Relaxed crystal structures

Tl2HgBe2F8 (R-3m), relaxed in r2SCAN+rVV10:
{"group": "R-3m", "cell": {"a": 5.323, "c": 21.929}, "sites": [["Tl", "6c", 0, 0, 0.2064], ["Hg", "3a", 0, 0, 0], ["Be", "6c", 0, 0, 0.3876], ["F", "6c", 0, 0, 0.3185], ["F", "18h", 0.1585, 0.8415, 0.588]]}

TlBeF3 (Pnma), relaxed in r2SCAN+rVV10:
{"group": "Pnma", "cell": {"a": 4.577, "b": 5.801, "c": 11.136}, "sites": [["Tl", "4c", 0.2747, 0.25, 0.1152], ["Be", "4c", 0.6712, 0.25, 0.6704], ["F", "4c", 0.8345, 0.25, 0.7954], ["F", "8d", 0.2393, 0.0325, 0.9002]]}

BeF2 (P41212), relaxed in r2SCAN+rVV10:
{"group": "P4_12_12", "cell": {"a": 4.602, "c": 6.118}, "sites": [["Be", "4a", 0.3257, 0.3257, 0], ["F", "8b", 0.2284, 0.1511, 0.2035]]}

BeF2 (I-43m), relaxed in r2SCAN+rVV10:
{"group": "I-43m", "cell": {"a": 8.192}, "sites": [["Be", "12d", 0.25, 0.5, 0], ["F", "24g", 0.1416, 0.1416, 0.4386]]}

TlBeF3 (P-62m), relaxed in r2SCAN+rVV10:
{"group": "P-62m", "cell": {"a": 7.043, "c": 5.672}, "sites": [["Tl", "3f", 0.6627, 0, 0], ["Be", "3g", 0.243, 0, 0.5], ["F", "3g", 0.7937, 0, 0.5], ["F", "6i", 0.3524, 0, 0.2704]]}

TlHgF3 (Pnma), relaxed in r2SCAN+rVV10:
{"group": "Pnma", "cell": {"a": 6.237, "b": 3.724, "c": 14.274}, "sites": [["Tl", "4c", 0.3561, 0.25, 0.806], ["Hg", "4c", 0.2354, 0.25, 0.0417], ["F", "4c", 0.3131, 0.25, 0.1937], ["F", "4c", 0.1339, 0.25, 0.4564], ["F", "4c", -0.0092, 0.25, 0.9162]]}

TlF2 (P21/c), relaxed in r2SCAN+rVV10:
{"group": "P2_1/c", "cell": {"a": 6.504, "b": 6.049, "c": 5.167, "beta": 92.59}, "sites": [["Tl", "2a", 0, 0, 0], ["Tl", "2d", 0.5, 0.5, 0], ["F", "4e", 0.3029, 0.1043, -0.0336], ["F", "4e", -0.1026, 0.3334, 0.1348]]}

BeF2 (I-4), no spin, relaxed in r2SCAN+rVV10:
{"group": "I-4", "cell": {"a": 6.878, "c": 11.531}, "sites": [["Be", "2a", 0, 0, 0], ["Be", "8g", -0.007, 0.2056, 0.2126], ["F", "8g", -0.025, 0.1801, 0.0792], ["F", "4e", 0, 0, 0.2672], ["F", "8g", 0.1823, 0.3162, 0.2404]]}

Tl3Be2F7 (R3m), no spin, relaxed in r2SCAN+rVV10:
{"group": "R3m", "cell": {"a": 5.764, "c": 20.153}, "sites": [["Tl", "3a", 0, 0, 0.6667], ["Tl", "3a", 0, 0, 0.2156], ["Tl", "3a", 0, 0, 0.4543], ["Be", "3a", 0, 0, 0.0647], ["Be", "3a", 0, 0, 0.9064], ["F", "3a", 0, 0, -0.013], ["F", "9b", 0.8557, 0.1443, 0.0911], ["F", "9b", 0.8514, 0.1486, 0.8869]]}

Tl2HgBe2F8 (P-3), no spin, relaxed in r2SCAN+rVV10:
{"group": "P-3", "cell": {"a": 5.006, "c": 9.872}, "sites": [["Hg", "1a", 0, 0, 0], ["Tl", "2d", "1/3", "2/3", 0.6516], ["Be", "2d", "1/3", "2/3", 0.1925], ["F", "2d", "1/3", "2/3", 0.3494], ["F", "6g", 0.344, 0.3781, 0.1438]]}

Tl5Be3F11 (P3m1), relaxed in r2SCAN+rVV10:
{"group": "P3m1", "cell": {"a": 5.748, "c": 11.087}, "sites": [["Tl", "1b", "1/3", "2/3", 0.032], ["Tl", "1c", "2/3", "1/3", 0.2005], ["Tl", "1b", "1/3", "2/3", 0.4091], ["Tl", "1a", 0, 0, 0.6013], ["Tl", "1c", "2/3", "1/3", 0.8042], ["Be", "1a", 0, 0, 0.033], ["Be", "1a", 0, 0, 0.3214], ["Be", "1b", "1/3", "2/3", 0.6783], ["F", "1a", 0, 0, 0.1793], ["F", "1b", "1/3", "2/3", 0.8172], ["F", "3d", 0.8525, 0.1475, -0.0046], ["F", "3d", 0.8548, 0.1452, 0.3678], ["F", "3d", 0.4777, 0.5223, 0.6263]]}

TlBeF3 (Cm), no spin, relaxed in r2SCAN+rVV10:
{"group": "Cm", "cell": {"a": 7.523, "b": 12.195, "c": 6.003, "beta": 115.7}, "sites": [["Tl", "2a", 0.83, 0, 0.49], ["Tl", "4b", 0.3787, 0.1665, 0.5589], ["Be", "2a", 0.2468, 0, 0.0158], ["Be", "4b", 0.9151, 0.1215, 0.0367], ["F", "2a", 0.8249, 0, 0.0156], ["F", "4b", 0.1199, 0.1031, 0.0269], ["F", "2a", 0.4411, 0, 0.2445], ["F", "2a", 0.2552, 0, 0.7682], ["F", "4b", 0.9507, 0.167, 0.2878], ["F", "4b", 0.7795, 0.1849, 0.8107]]}

TlBeF3 (P21/m), relaxed in r2SCAN+rVV10:
{"group": "P2_1/m", "cell": {"a": 4.442, "b": 9.848, "c": 7.121, "beta": 101.38}, "sites": [["Tl", "4f", 0.706, 0.9467, 0.7296], ["Be", "2e", 0.0785, 0.25, 0.7102], ["Be", "2e", 0.653, 0.25, -0.0431], ["F", "2e", 0.2906, 0.25, 0.9192], ["F", "2e", 0.736, 0.25, 0.7505], ["F", "4f", 0.12, 0.1183, 0.6104], ["F", "4f", 0.7681, 0.1185, 0.0573]]}
